Relaxed structures from a DFT study of the gas-phase ligand exchange WF6 + Al(C2H5)3 → W(C2H5)F5 + Al(C2H5)2F

They can include metastable forms and fragments. Learned potentials proposed many of the starting structures.

A free molecule (2 C, 5 F, 5 H and 1 W atoms, singlet), relaxed in ωB97X-D3(BJ):
13
pbc="F F F"
W -0.588 1.235 0.262
C -0.287 -0.832 0.002
H -0.61 -1.239 0.979
H -1.06 -1.086 -0.747
C 1.085 -1.341 -0.402
H 1.84 -1.07 0.351
H 1.39 -0.917 -1.37
H 1.081 -2.438 -0.498
F -2.237 1.325 -0.561
F 0.117 1.254 -1.457
F 0.862 0.998 1.401
F 0.035 2.99 0.257
F -1.629 1.12 1.782

The products' complex (1 Al, 6 C, 6 F, 15 H and 1 W atoms, singlet), relaxed in ωB97X-D3(BJ):
29
pbc="F F F"
W -1.039 0.946 -2.054
F 0.019 0.923 -0.206
F -1.814 -0.277 -3.19
F -1.465 2.518 -1.203
F 0.747 1.128 -2.518
F -1.565 2.02 -3.473
F -0.175 -0.951 -1.619
Al 0.818 -0.713 -0.115
C -2.534 0.195 -0.755
H -3.337 0.621 -1.404
H -2.584 -0.897 -0.86
C -2.683 0.662 0.68
H -2.648 1.757 0.759
H -1.89 0.248 1.315
H -3.648 0.317 1.086
C 2.724 -0.536 -0.468
H 3.269 -1.289 0.132
H 2.927 -0.798 -1.522
C 3.282 0.868 -0.17
H 4.367 0.937 -0.358
H 3.118 1.159 0.881
H 2.794 1.634 -0.793
C 0.064 -1.76 1.347
H 0.501 -2.775 1.299
H -1.024 -1.907 1.234
C 0.379 -1.137 2.719
H 0.016 -1.752 3.561
H -0.079 -0.139 2.83
H 1.464 -1.004 2.865

The reactants' complex (1 Al, 6 C, 6 F, 15 H and 1 W atoms, singlet), relaxed in ωB97X-D3(BJ):
29
pbc="F F F"
W -0.569 2.537 -1.372
F 1.079 2.689 -0.595
F -1.372 2.891 0.232
F -2.215 2.322 -2.144
F -0.568 4.311 -1.793
F 0.223 2.126 -2.97
F -0.577 0.718 -0.943
Al 0.2 -0.89 0.472
C 2.066 -0.627 -0.089
H 2.394 0.397 0.169
H 2.704 -1.286 0.532
C 2.333 -0.911 -1.576
H 3.391 -0.775 -1.858
H 1.742 -0.25 -2.234
H 2.055 -1.944 -1.846
C -0.898 -2.302 -0.338
H -0.584 -3.279 0.076
H -0.676 -2.371 -1.42
C -2.407 -2.109 -0.118
H -2.762 -1.158 -0.552
H -3.015 -2.912 -0.568
H -2.658 -2.074 0.955
C -0.459 0.015 2.09
H -1.455 0.451 1.884
H -0.659 -0.762 2.853
C 0.477 1.083 2.675
H 0.076 1.555 3.588
H 1.461 0.658 2.934
H 0.675 1.896 1.956
